Relaxed surfaces of HfZr2N (C2221)

Miller indices refer to the conventional cell with roughly a = 5.6 Å, b = 9.8 Å, c = 5.2 Å. A slab's termination, or an adsorbate's site, needn't be the most stable one. Unless it was free, the lattice is the bulk crystal's, which may come from another functional.

A (131) slab (10 Hf, 10 N and 20 Zr atoms), relaxed in r2SCAN with the first 16 atoms held:
40
Lattice="7.6837 0 0 -1.4946 7.5755 0 0 0 26.3816" pbc="T T F"
N 1.38 2.998 11.457
Hf 5.06 4.312 12.449
Zr 2.905 1.657 12.465
Zr -0.578 6.726 12.562
N 1.668 6.99 12.715
Zr -0.15 2.216 12.943
Zr 1.831 4.728 12.851
Hf 3.881 7.139 12.961
N 5.48 5.925 13.932
Zr -0.678 4.585 14.94
Hf 1.477 7.239 14.924
Zr 5.017 2.078 15.037
N -0.42 2.342 15.19
Zr 7.426 0.08 15.325
Hf 1.792 2.491 15.436
Zr 3.95 5.143 15.418
Zr 0.884 3.36 7.626
Zr 6.563 0.887 7.704
N 1.112 1.166 7.654
Hf 2.945 6.042 7.673
Zr 5.445 3.926 8.045
Zr -0.129 6.538 8.013
Hf 3.303 1.278 8.065
N 4.936 0.086 8.997
Hf 0.956 1.378 10.013
Zr 2.973 3.813 10.024
Zr 4.999 6.31 9.993
N 5.256 4.065 10.232
Zr 5.406 1.804 10.384
Hf -0.205 4.22 10.458
Zr 1.905 6.852 10.48
N 3.414 1.283 16.395
Hf 7.057 2.385 17.373
Zr 3.38 7.498 17.395
Zr 1.522 5.052 17.453
Zr 3.878 3.02 17.695
Zr 1.902 0.55 17.805
N 3.731 5.254 17.845
Hf 5.843 5.641 17.789
N -0.367 4.308 17.926

A (201) slab (20 Hf, 20 N and 40 Zr atoms), relaxed in r2SCAN with the first 26 atoms held:
80
Lattice="7.6837 0 0 3.141 15.043 0 0 0 27.4624" pbc="T T F"
Zr 6.074 2.775 11.477
Zr 3.954 5.375 11.475
Zr 7.644 10.296 11.477
Zr 5.525 12.897 11.475
N 2.424 4.035 12.485
N 3.995 11.556 12.485
Zr 2.911 0.205 13.493
Zr 0.799 2.811 13.495
Zr 4.482 7.726 13.493
Zr 2.369 10.332 13.495
Hf 6.428 5.224 13.623
Hf 7.999 12.746 13.623
N 6.236 3.004 13.731
N 7.807 10.526 13.731
Hf 4.024 3.271 13.839
Hf 5.594 10.792 13.839
Zr 5.967 0.766 13.967
Zr 1.973 5.687 13.97
Zr 7.537 8.288 13.967
Zr 3.543 13.209 13.97
N 6.007 6.947 14.977
N 7.578 14.468 14.977
Zr 6.494 3.117 15.985
Zr 4.382 5.723 15.988
Zr 8.065 10.638 15.985
Zr 5.952 13.244 15.988
Zr 5.053 1.96 8.619
Zr 2.881 4.476 8.646
N 8.335 4.73 8.632
Zr 6.586 9.321 8.646
Zr 4.389 11.86 8.587
N 9.921 12.256 8.578
N 5.939 13.129 8.566
Hf 8.559 6.893 8.752
Hf 10.134 14.437 8.772
Zr 2.517 0.045 9.016
Zr 8.039 2.505 9.015
Hf 6.184 4.893 9.007
Zr 4.056 7.408 9.044
Zr 9.586 9.972 9.022
Hf 7.797 12.4 8.989
N 6.564 1.13 10.011
N 8.122 8.622 10.029
Zr 8.568 4.796 11.048
Zr 6.477 7.389 11.023
Zr 10.145 12.305 11.038
Zr 8.085 14.96 11.028
Hf 2.882 2.362 11.086
Hf 4.443 9.843 11.075
N 2.684 0.093 11.211
N 4.227 7.607 11.242
Hf 0.464 0.377 11.381
Hf 2.02 7.882 11.386
Hf 0.735 0.6 16.077
Hf 2.322 8.123 16.084
N 3.703 13.432 16.218
N 2.136 5.887 16.257
Zr 4.001 1.069 16.419
Zr 1.847 3.636 16.436
Hf 7.565 6.163 16.379
Zr 5.589 8.618 16.423
Zr 3.453 11.19 16.435
Hf 9.149 13.671 16.386
N 9.611 9.848 17.433
N 8 2.279 17.452
Zr 6.364 1.089 18.442
Zr 7.972 8.72 18.45
Hf 5.986 10.994 18.43
Zr 3.942 13.531 18.415
Hf 4.384 3.379 18.496
Zr 2.222 6.069 18.456
Hf 1.926 1.486 18.707
Hf 3.53 9.091 18.701
N 4.088 1.224 18.845
Zr 7.603 3.905 18.839
Zr 9.135 11.507 18.822
Zr 7.035 14.081 18.826
N 4.085 5.365 18.887
Zr 5.625 6.653 18.869
N 5.709 8.889 18.863

A (110) slab (6 Hf, 6 N and 12 Zr atoms), relaxed in r2SCAN with the first 8 atoms held:
24
Lattice="5.2469 0 0 0 5.6133 0 0 0 28.0378" pbc="T T F"
N 1.312 0.058 12.391
Zr 2.626 1.904 12.444
Hf 0 3.869 12.482
Hf 2.623 4.707 13.917
Zr 0.003 1.059 13.954
N 3.935 2.905 14.008
Zr 2.621 2.045 15.642
Zr 5.244 3.776 15.647
Zr 2.529 4.519 7.628
Hf 0.117 1.129 7.673
N 1.341 2.788 7.748
N 3.936 0.053 8.984
Hf 2.719 1.857 9.109
Zr 5.185 3.825 9.11
Zr 5.228 0.898 10.786
Zr 2.629 4.821 10.767
N 1.312 2.911 17.245
Hf 5.205 1.129 17.391
Zr 2.666 4.75 17.355
Hf 2.573 1.971 18.822
Zr 0.053 3.898 18.845
N 3.932 0.148 19.035
Zr 5.191 1.244 20.433
Zr 2.688 4.651 20.425

A (132) slab (12 Hf, 12 N and 24 Zr atoms), relaxed in r2SCAN with the first 16 atoms held:
48
Lattice="7.6837 0 0 -0.0759 9.782 0 0 0 25.3175" pbc="T T F"
Zr 0.384 0.104 11.333
Zr 0.278 3.303 11.403
Hf 0.239 6.721 11.418
N 5.71 6.632 11.691
N 1.839 8.249 11.707
Hf 3.506 3.269 11.98
Zr 3.464 6.688 11.991
Zr 3.44 0.105 12.068
Zr 5.98 5.009 13.25
Hf 5.91 1.844 13.334
Zr 5.873 8.207 13.319
N 3.698 1.755 13.607
N 7.51 3.372 13.623
Zr 1.452 1.811 13.907
Hf 1.418 8.174 13.896
Zr 1.352 5.009 13.984
Hf 4.241 6.732 7.701
Zr 4.48 9.769 7.705
Zr 4.353 3.348 7.752
N 6.007 8.217 7.763
N 2.169 6.615 8.058
Zr -0.035 6.74 8.123
Zr 7.505 0.11 8.264
Hf 7.504 3.278 8.316
Zr 2.346 4.966 9.433
Hf 2.317 1.806 9.5
Zr 2.306 8.292 9.478
N 0.095 1.725 9.75
N 3.922 3.346 9.84
Zr 5.504 1.733 10.07
Zr 5.501 4.986 10.091
Hf 5.536 8.114 10.08
Zr 3.901 0.146 15.23
Zr 3.852 3.292 15.222
Hf 3.852 6.703 15.239
N 1.622 6.649 15.534
N 5.418 8.287 15.491
Hf 7.067 3.403 15.819
Zr 7.051 6.705 15.83
Zr 7.078 0.122 15.889
Zr 1.9 5.063 17.045
Zr 1.855 8.215 17.043
Hf 1.757 1.918 17.156
N 7.284 1.791 17.252
Hf 5.004 8.259 17.524
N 3.318 3.386 17.559
Zr 4.871 4.925 17.609
Zr 5.178 1.882 17.679

A (131) slab (20 Hf, 20 N and 40 Zr atoms), relaxed in r2SCAN with the first 26 atoms held:
80
Lattice="7.7215 0 0 2.9746 15.0767 0 0 0 27.3736" pbc="T T F"
Zr 5.768 2.667 11.46
Hf 3.584 5.298 11.478
Zr 7.256 10.206 11.46
Hf 5.072 12.836 11.478
N 2.083 3.963 12.449
N 3.571 11.502 12.449
Hf 2.66 0.099 13.441
Hf 4.148 7.637 13.441
Zr 8.194 2.726 13.457
Zr 9.682 10.265 13.457
Zr 6.12 5.162 13.554
Zr 7.607 12.701 13.554
N 5.944 2.907 13.707
N 7.431 10.446 13.707
Zr 3.694 3.186 13.842
Zr 5.181 10.724 13.842
Zr 1.612 5.616 13.935
Zr 3.099 13.154 13.935
Hf 5.662 0.708 13.953
Hf 7.15 8.246 13.953
N 5.649 6.912 14.924
N 7.136 14.45 14.924
Hf 6.226 3.047 15.916
Zr 4.038 5.675 15.932
Hf 7.713 10.586 15.916
Zr 5.526 13.213 15.932
N 5.503 13.063 8.344
Zr 3.98 11.775 8.534
Hf 4.786 1.834 8.643
Zr 2.548 4.346 8.632
N 8.068 4.556 8.647
N 9.534 12.092 8.59
Zr 8.235 6.796 8.699
Hf 6.247 9.254 8.679
Zr 9.712 14.346 8.719
Hf 7.749 2.398 9.049
Zr 5.853 4.743 9.001
Zr 3.676 7.333 9.041
Zr 7.343 12.325 8.979
Zr 5.206 14.974 8.98
Hf 9.201 9.911 9.055
N 6.277 1.023 9.984
N 7.748 8.538 10.006
Zr 2.591 2.253 11.034
Hf 8.298 4.679 11.005
Zr 6.119 7.269 10.997
Zr 4.079 9.766 11.019
Hf 9.807 12.207 10.981
Zr 7.629 14.846 10.992
N 3.869 7.49 11.229
N 5.372 15.022 11.196
Zr 0.146 0.241 11.384
Zr 1.619 7.771 11.395
Zr 0.465 0.566 16.003
Zr 1.969 8.111 16.01
N 1.798 5.824 16.217
N 3.275 13.383 16.179
Zr 3.697 1.016 16.372
Hf 1.493 3.609 16.405
Zr 7.217 6.114 16.364
Zr 5.203 8.586 16.378
Hf 3.008 11.178 16.405
Zr 8.71 13.633 16.372
N 7.705 2.263 17.389
N 9.232 9.846 17.382
Hf 3.492 13.529 18.313
Zr 6.079 1.047 18.365
Zr 4.076 3.367 18.437
Hf 1.871 6.038 18.361
Zr 7.604 8.686 18.386
Zr 5.624 10.994 18.374
Zr 1.601 1.462 18.692
Zr 3.13 9.082 18.683
Hf 6.577 14.095 18.739
N 3.813 1.137 18.785
Zr 7.267 3.884 18.773
N 3.714 5.381 18.831
Hf 5.258 6.641 18.771
N 5.349 8.816 18.807
Zr 8.734 11.501 18.768

A (201) slab (10 Hf, 10 N and 20 Zr atoms), relaxed in r2SCAN with the first 16 atoms held:
40
Lattice="7.6837 0 0 -1.5705 7.5215 0 0 0 26.4546" pbc="T T F"
Zr -0.902 4.817 11.003
Zr 1.217 7.417 11
Hf 4.839 2.312 11.131
N 7.051 2.579 11.239
Hf 7.243 0.358 11.347
Zr 1.613 2.772 11.475
Zr 3.726 5.378 11.477
N 3.239 1.548 12.485
Zr 4.769 0.208 13.495
Zr 6.888 2.808 13.493
Hf 1.256 5.224 13.623
N 3.468 5.491 13.731
Hf 3.66 3.271 13.839
Zr 1.713 0.769 13.97
Zr 5.714 5.684 13.967
N -0.344 4.46 14.977
N 1.306 3.101 8.475
Zr 2.889 1.876 8.58
Zr 4.865 4.544 8.607
N 1.343 7.199 8.56
Hf -0.829 6.958 8.744
Zr 7.138 2.414 8.999
Hf 1.615 5.063 8.952
Zr 3.63 7.322 9.003
N 5.253 6.173 10.011
Zr 1.193 3.133 16.009
Zr 3.3 5.689 15.979
Hf 6.938 0.596 16.099
N 1.458 0.88 16.228
Zr 5.801 3.68 16.416
Hf 0.094 6.154 16.397
Zr 3.709 1.062 16.455
N 3.781 7.351 17.451
Zr 1.308 1.083 18.425
Hf 3.412 3.591 18.45
Zr 5.271 5.975 18.442
Hf 5.772 1.558 18.724
N 5.561 3.731 18.831
Zr 0.099 3.966 18.831
Zr 2.258 6.528 18.818

A (221) slab (10 Hf, 10 N and 20 Zr atoms), relaxed in r2SCAN with the first 15 atoms held:
40
Lattice="5.6133 0 0 -2.7547 11.5776 0 0 0 25.6628" pbc="T T F"
Zr 3.776 4.135 10.829
N 0.15 11.451 11.006
Zr -0.851 7.222 11.253
Zr -1.696 10.238 11.513
Zr 2.045 1.756 11.933
Hf 1.114 4.862 12.394
Hf 1.952 7.846 12.586
N 2.916 3.635 12.866
Zr 1.021 10.957 13.045
N 0.15 6.696 13.223
Zr 4.762 2.466 13.469
Zr 3.917 5.482 13.73
Zr -0.709 8.577 14.15
Hf 1.114 0.106 14.611
Hf 1.952 3.09 14.803
Zr 1.994 11.29 7.718
Hf 3.967 2.725 8.096
N 0.087 1.509 8.424
Hf -0.967 5.709 8.408
N 2.925 4.569 8.672
Zr -1.688 8.956 8.725
Zr 1.99 0.453 9.018
Zr 1.058 3.432 9.216
Zr 2.083 6.484 9.674
Hf 1.084 9.629 10.172
Hf 4.734 1 10.463
N 2.883 8.381 10.58
N 0.169 10.451 15.129
Zr 1.071 6.216 15.186
N 0.114 1.953 15.465
Zr 2.002 9.295 15.634
Zr 3.843 0.762 15.943
Zr -0.606 3.87 16.388
Hf -1.59 6.771 16.771
Hf -0.886 9.847 16.974
Zr 1.113 1.498 17.327
N 0.255 5.77 17.363
N 3.162 8.543 17.491
Zr 1.992 4.579 17.636
Zr 1.354 7.601 18.008

A (001) slab (12 Hf, 12 N and 24 Zr atoms), relaxed in r2SCAN:
48
Lattice="5.665 0 0 0 9.6925 0 0 0 30.7408" pbc="T T F"
N 5.635 6.446 7.9
Zr 4.683 8.056 8.734
Zr 4.829 1.682 8.807
Hf 4.82 4.832 8.813
Zr 1.806 6.529 8.803
Zr 1.847 3.225 8.955
Hf 1.886 9.664 8.978
N 2.844 8.105 10.13
N 5.651 3.236 10.171
Hf 3.684 0.008 11.429
Zr 0.97 1.659 11.448
Zr 3.794 3.164 11.401
Hf 0.83 4.846 11.432
Zr 3.805 6.532 11.406
Zr 0.958 8.009 11.433
N 5.661 6.439 12.743
N 2.826 1.593 12.753
Zr 4.681 1.677 14.065
Zr 1.858 3.161 14.081
Hf 4.828 4.844 14.061
Zr 1.856 6.51 14.062
Zr 4.687 8.014 14.061
Hf 2.005 9.686 14.077
N 5.659 3.238 15.373
N 2.838 8.084 15.368
Zr 0.976 1.663 16.679
Zr 3.811 3.168 16.68
Hf 0.828 4.839 16.664
Zr 3.816 6.523 16.675
Zr 0.974 8.008 16.66
Hf 3.67 9.69 16.68
N 2.836 1.593 17.998
N 0.007 6.439 17.988
Hf 2.003 0 19.308
Zr 4.692 1.685 19.335
Zr 1.875 3.162 19.308
Hf 4.813 4.854 19.312
Zr 1.862 6.505 19.293
Zr 4.704 8.011 19.339
N 5.653 3.258 20.611
N 2.846 8.083 20.569
Hf 0.946 4.818 21.763
Zr 0.985 8.071 21.786
Zr 1.027 1.683 21.938
Zr 3.669 6.529 21.934
Hf 3.678 9.678 21.928
Zr 3.815 3.21 22.007
N 2.863 1.6 22.841

A (101) slab (12 Hf, 12 N and 24 Zr atoms), relaxed in r2SCAN:
48
Lattice="7.7215 0 0 0 9.6925 0 0 0 25.4192" pbc="T T F"
Zr 6.575 6.538 7.672
Zr 6.668 3.215 7.78
N 0.676 8.099 7.793
Hf 6.906 9.586 7.753
N 4.487 6.415 8.074
Zr 2.301 6.581 8.141
Zr 2.068 3.174 8.329
Hf 2.097 0.009 8.385
Zr 4.602 1.685 9.499
Hf 4.678 4.83 9.458
Zr 4.64 8.102 9.512
N 2.342 1.596 9.823
N 6.225 3.24 9.884
Zr 0.075 1.628 10.137
Zr 0.134 7.967 10.13
Hf 0.047 4.841 10.159
Hf 2.673 0.021 11.388
Zr 2.562 6.526 11.424
Zr 2.542 3.163 11.457
N 0.315 6.432 11.731
N 4.166 8.099 11.739
Zr 5.779 6.535 12.034
Zr 5.761 3.177 12.053
Hf 5.665 0.008 12.163
Hf 0.58 4.855 13.256
Zr 0.465 1.689 13.386
Zr 0.484 8.023 13.366
N 5.93 1.586 13.688
N 2.079 3.253 13.68
Zr 3.682 1.68 13.996
Hf 3.572 4.867 14.031
Zr 3.703 8.01 13.962
Zr 6.111 3.121 15.289
Zr 6.17 6.474 15.282
Hf 6.198 9.687 15.26
N 0.02 8.087 15.535
N 3.903 6.442 15.596
Zr 1.605 3.256 15.907
Zr 1.643 6.532 15.92
Hf 1.566 9.676 15.961
Hf 4.148 4.855 17.034
Zr 4.177 8.02 17.09
N 1.758 1.569 17.345
Zr 3.944 1.735 17.278
N 5.569 3.253 17.627
Zr 7.299 8.062 17.639
Zr 7.391 1.691 17.747
Hf 7.06 4.739 17.666

A (111) slab (6 Hf, 6 N and 12 Zr atoms), relaxed in r2SCAN with the first 8 atoms held:
24
Lattice="5.6133 0 0 -2.7547 7.1729 0 0 0 25.1824" pbc="T T F"
Zr -1.838 6.673 11.078
Hf -0.906 3.572 11.602
Hf 3.869 0.675 12.342
N 2.905 2.675 12.563
Zr 2.045 4.751 12.863
N 2.916 6.826 13.17
Zr 1.059 1.677 13.42
Zr -0.851 5.901 14.105
Zr 0.967 3.317 7.702
Hf 1.76 0.278 8.229
Hf 3.791 4.494 8.84
N 2.904 6.502 8.92
Zr 4.789 1.385 9.268
N 0.005 3.468 9.578
Zr 1.023 5.563 9.744
Zr 1.884 2.552 10.516
Zr 3.786 2.859 14.597
Hf 2.01 6.902 15.27
Hf 1.137 3.977 15.959
N 0.202 6.013 16.15
Zr 2.15 0.96 16.348
N 2.962 3.089 16.792
Zr -1.572 5.04 16.923
Zr 4.736 2.104 17.41

A (133) slab (14 Hf, 14 N and 28 Zr atoms), relaxed in r2SCAN with the first 17 atoms held:
56
Lattice="9.7823 0 0 -4.8017 9.9205 0 0 0 25.2955" pbc="T T F"
N 6.469 1.47 11.128
Hf 1.679 3.016 11.711
Zr 8.042 2.998 11.719
Zr 4.843 2.91 11.78
N -1.667 5.26 11.858
Hf -1.739 7.484 12.018
Zr 1.68 7.498 12.006
Zr 4.88 7.592 11.953
N -3.254 9.009 12.613
Zr 3.122 0.616 13.203
Hf 6.54 0.634 13.195
Zr -0.078 0.528 13.264
N 3.194 2.878 13.343
Zr -0.041 5.211 13.437
Hf 3.123 5.102 13.502
Zr 6.542 5.117 13.49
N 1.607 6.627 14.097
Zr 1.612 4.694 7.742
Zr 4.991 4.793 7.746
Hf -1.738 4.827 7.838
N 6.529 6.36 8.09
Zr -1.756 7.89 8.738
Zr 4.87 7.64 8.838
Hf 1.697 7.656 8.896
Hf 3.117 2.191 8.988
Zr 0.011 2.468 9.048
N 3.208 0.087 9.067
Zr 6.384 2.363 9.09
N 1.635 3.848 9.704
Zr 3.225 5.319 10.225
Zr -0.008 5.366 10.281
Hf 6.597 5.387 10.277
N 3.253 7.634 10.358
Zr 4.824 0.007 10.505
Zr -3.267 9.888 10.52
Hf 3.17 9.877 10.537
Zr 3.191 8.138 14.662
Hf -3.256 8.154 14.657
N 8.062 0.495 14.818
Zr -0.004 8.096 14.757
Zr 1.642 2.706 14.95
Zr 4.807 2.747 14.972
Hf 8.041 2.763 14.965
N 6.489 4.258 15.533
Hf 1.628 5.698 16.144
N -1.679 8.088 16.145
Zr 4.806 5.667 16.292
Zr -1.769 5.909 16.283
Hf 3.023 0.254 16.436
Zr -0.148 0.429 16.352
Zr 6.525 0.444 16.372
N 1.521 1.653 17.148
Hf 6.53 3.394 17.421
Zr -0.003 3.228 17.458
N 3.152 5.293 17.454
Zr 3.103 3.291 17.578

A (312) slab (14 Hf, 14 N and 28 Zr atoms), relaxed in r2SCAN with the first 21 atoms held:
56
Lattice="7.6837 0 0 0.4419 12.3843 0 0 0 25.4372" pbc="T T F"
N 3.468 3.999 10.869
Zr 5.714 4.141 11.139
Zr 3.199 6.239 11.088
Zr 5.318 8.787 11.609
Zr 7.827 6.693 11.666
N 7.34 2.739 11.882
Hf 2.089 9.17 12.041
Hf 7.369 11.127 12.223
N 1.898 11.366 12.382
Zr 1.186 1.222 12.602
Zr 4.144 11.509 12.653
Zr 3.305 3.77 13.123
Zr 5.814 1.676 13.179
N 5.769 10.106 13.396
Hf 7.76 4.153 13.555
Hf 5.356 6.111 13.737
N 7.569 6.35 13.896
Zr 7.299 8.59 14.115
Zr 2.131 6.492 14.166
Zr 1.735 11.137 14.637
Zr 4.244 9.044 14.693
N 7.007 1.694 7.787
Hf 7.676 12.023 7.773
Hf 4.807 1.45 7.858
Zr 6.817 3.847 8.187
Zr 1.615 1.769 8.263
Zr 3.689 4.287 8.686
Zr 1.164 6.39 8.715
N 3.26 0.416 8.891
Hf 5.712 6.823 9.186
N 5.4 8.977 9.238
Hf 3.237 8.746 9.259
Zr 5.239 11.242 9.498
Zr 7.66 9.128 9.618
Zr 2.165 11.661 10.094
Zr 6.923 1.422 10.174
N 1.647 7.766 10.367
Hf 3.641 1.816 10.626
Hf 1.228 3.806 10.662
N 3.758 5.099 14.915
Hf 6.187 11.504 15.087
Hf 3.328 1.148 15.291
N 5.613 1.36 15.401
Zr 0.164 1.491 15.633
Zr 5.282 3.597 15.607
Zr 2.305 4.06 16.142
Zr 7.395 5.977 16.091
N 1.765 0.134 16.439
Hf 4.183 6.553 16.492
Hf 1.845 8.62 16.684
N 7.664 7.815 16.906
N 3.978 8.652 17.101
Zr 3.683 10.989 17.054
Zr 6.134 9.08 17.162
Zr 5.419 0.961 17.48
Zr 0.633 11.555 17.52

A (041) slab (20 Hf, 20 N and 40 Zr atoms), relaxed in r2SCAN:
80
Lattice="5.665 0 0 0 23.1177 0 0 0 25.9993" pbc="T T F"
Hf 1.878 23.109 7.856
Zr 4.029 14.665 8.011
Zr 1.067 2.992 8.088
Zr 1.814 5.973 8.439
N 2.838 1.741 8.476
Zr 4.766 17.621 8.454
N 0.101 13.653 8.572
N 0.017 4.804 8.732
Hf 0.895 9.036 8.697
N 2.986 16.471 8.716
Hf 3.849 20.83 8.786
Zr 1.727 12.348 8.969
Zr 4.755 0.74 9.123
Zr 3.798 3.675 9.23
Zr 1.087 15.428 9.275
Hf 4.839 6.641 9.621
Hf 2.145 18.315 9.647
Zr 3.652 9.815 10.022
Zr 0.938 21.454 10.204
Zr 4.638 12.86 10.338
N 5.546 8.607 10.458
Zr 1.849 1.333 10.575
N 2.818 20.222 10.559
N 2.765 11.726 10.845
Hf 0.781 4.331 10.893
Hf 3.73 15.974 10.88
N 5.663 0.191 11.16
Zr 1.763 7.447 11.158
Zr 4.686 19.042 11.243
Zr 0.89 10.519 11.354
Zr 3.81 22.074 11.554
Hf 1.985 13.589 11.886
Hf 4.761 2.012 12.013
Zr 1.019 16.713 12.246
Zr 3.716 5.104 12.265
Zr 4.604 8.104 12.445
Zr 1.882 19.721 12.593
N 2.852 15.444 12.807
N 5.575 3.906 12.87
Hf 3.633 11.224 12.866
N 2.743 6.954 13.129
Hf 0.8 22.753 13.133
N 0.02 18.533 13.193
Zr 4.714 14.256 13.406
Zr 1.771 2.755 13.554
Zr 0.884 5.755 13.735
Zr 3.852 17.263 13.753
Hf 1.928 8.847 13.986
Hf 4.818 20.388 14.113
Zr 0.977 11.903 14.445
Zr 3.723 0.34 14.646
Zr 4.595 3.412 14.841
N 2.83 10.668 14.839
Zr 1.854 14.935 14.757
Hf 3.613 6.528 15.106
Hf 0.897 18.002 15.119
N 5.598 22.251 15.154
Zr 4.681 9.526 15.425
N 5.65 13.754 15.441
N 2.714 2.252 15.541
Zr 1.805 21.117 15.661
Zr 3.77 12.523 15.795
Zr 0.819 1.044 15.978
Hf 2.007 4.218 16.378
Hf 4.977 15.662 16.353
Zr 3.92 18.549 16.725
Zr 0.965 7.185 16.769
Zr 1.923 10.119 16.876
Zr 4.559 21.629 17.031
Hf 1.017 13.147 17.213
Hf 3.727 1.823 17.302
N 2.849 6.055 17.268
N 0.153 17.506 17.283
N 2.933 20.323 17.428
N 0.005 9.119 17.524
Zr 1.933 16.356 17.545
Zr 4.647 4.886 17.56
Zr 3.9 7.867 17.911
Zr 1.196 19.312 17.989
Hf 4.71 10.868 18.144

A (010) slab (6 Hf, 6 N and 12 Zr atoms), relaxed in r2SCAN with the first 8 atoms held:
24
Lattice="5.2469 0 0 0 5.665 0 0 0 27.9368" pbc="T T F"
Hf 2.623 0.831 12.346
Hf 0 4.834 12.346
N 3.935 0 13.948
Zr 5.244 1.855 14.024
Zr 2.626 3.81 14.024
Zr 2.621 0.978 15.515
Zr 0.003 4.687 15.515
N 1.312 2.832 15.591
Hf 5.204 1.751 7.621
Hf 2.667 3.914 7.621
N 3.935 2.832 8.942
Zr 2.574 0.959 9.162
Zr 0.049 4.706 9.162
Zr 5.21 1.837 10.656
Zr 2.66 3.828 10.656
N 1.312 0 10.779
Hf 5.235 2.022 17.176
Hf 2.635 3.643 17.176
Zr 2.71 0.982 18.813
Zr 5.16 4.683 18.813
N 3.935 2.832 18.925
N 1.312 0 20.176
Zr 0.116 1.717 20.29
Zr 2.508 3.948 20.29

A (121) slab (14 Hf, 14 N and 28 Zr atoms), relaxed in r2SCAN with the first 20 atoms held:
56
Lattice="7.7215 0 0 -0.5908 12.3781 0 0 0 25.0888" pbc="T T F"
N 5.343 2.145 10.796
Zr 7.593 1.9 10.984
Zr 4.576 12.283 11.097
N 7.126 5.851 11.282
Hf 6.548 9.836 11.481
Zr 1.362 11.915 11.56
Zr 1.014 7.265 12.021
Hf 3.547 9.341 12.104
N 3.265 7.137 12.303
Zr 5.515 6.892 12.491
Zr 3.089 4.897 12.604
N 5.047 10.843 12.789
Hf 5.061 2.45 12.988
Zr -0.125 4.529 13.067
Zr 6.658 12.256 13.529
Hf 2.059 1.955 13.611
N 1.187 12.129 13.81
Zr 3.437 11.883 13.998
Zr 1.011 9.889 14.111
N 3.56 3.457 14.296
Zr 6.777 4.728 7.624
N 1.195 4.44 7.728
Hf 1.636 6.645 7.716
Zr 1.028 2.264 8.151
Zr 3.358 4.282 8.22
N 2.795 8.244 8.404
Zr 5.553 1.911 8.599
Hf 2.404 12.205 8.687
Zr 4.493 9.533 8.962
Hf 7.072 11.703 9.125
N 6.729 9.535 9.202
Zr 6.718 7.258 9.531
Zr 1.274 9.303 9.509
N 1.461 0.842 9.785
Hf 0.913 4.835 10.035
Zr 3.489 6.872 10.064
Zr 3.111 2.279 10.53
Hf 5.634 4.364 10.552
Hf 2.971 7.439 14.5
Zr 5.478 9.509 14.539
Zr 5.19 4.87 15.01
Hf -0.084 6.99 15.032
N 7.432 4.772 15.271
Zr 1.952 4.575 15.473
Zr 7.25 2.514 15.564
N 1.426 8.441 15.772
Zr 4.035 2.178 15.98
Hf 1.117 12.339 15.995
N 7.574 0.63 16.367
Hf 5.381 11.84 16.519
Zr 3.041 9.751 16.565
Zr 5.057 7.537 16.872
Zr -0.194 9.418 16.922
N 5.309 9.726 16.978
Hf 7.166 5.122 17.287
Zr 1.874 7.042 17.4

A (130) slab (8 Hf, 8 N and 16 Zr atoms), relaxed in r2SCAN:
32
Lattice="5.2469 0 0 0 9.7823 0 0 0 26.2025" pbc="T T F"
Zr 0.04 0.333 8.381
Zr 0.097 3.332 8.515
Hf 5.182 6.431 8.507
N 0.697 8.269 8.814
Zr 2.615 1.727 9.434
Hf 2.682 8.201 9.371
Zr 2.607 4.963 9.489
N 4.018 6.612 10.245
N 1.321 3.331 10.338
Zr 0.025 4.958 11.222
Zr 0.153 8.21 11.171
Hf 5.243 1.779 11.262
Hf 2.649 3.235 12.144
Zr 2.719 6.707 12.123
Zr 2.7 0.092 12.235
N 3.972 1.721 13.12
N 1.349 8.24 13.082
Zr 0.076 0.086 13.967
Zr 0.095 3.254 14.08
Hf 0.025 6.726 14.058
Hf 2.619 8.182 14.941
Zr 2.776 1.751 15.032
Zr 2.648 5.003 14.981
N 3.944 6.63 15.864
N 1.395 3.349 15.958
Zr 5.231 4.998 16.713
Hf 0.058 1.76 16.832
Zr 5.238 8.234 16.768
N 3.32 1.692 17.388
Hf 2.559 3.53 17.695
Zr 2.72 6.629 17.687
Zr 2.664 9.628 17.821
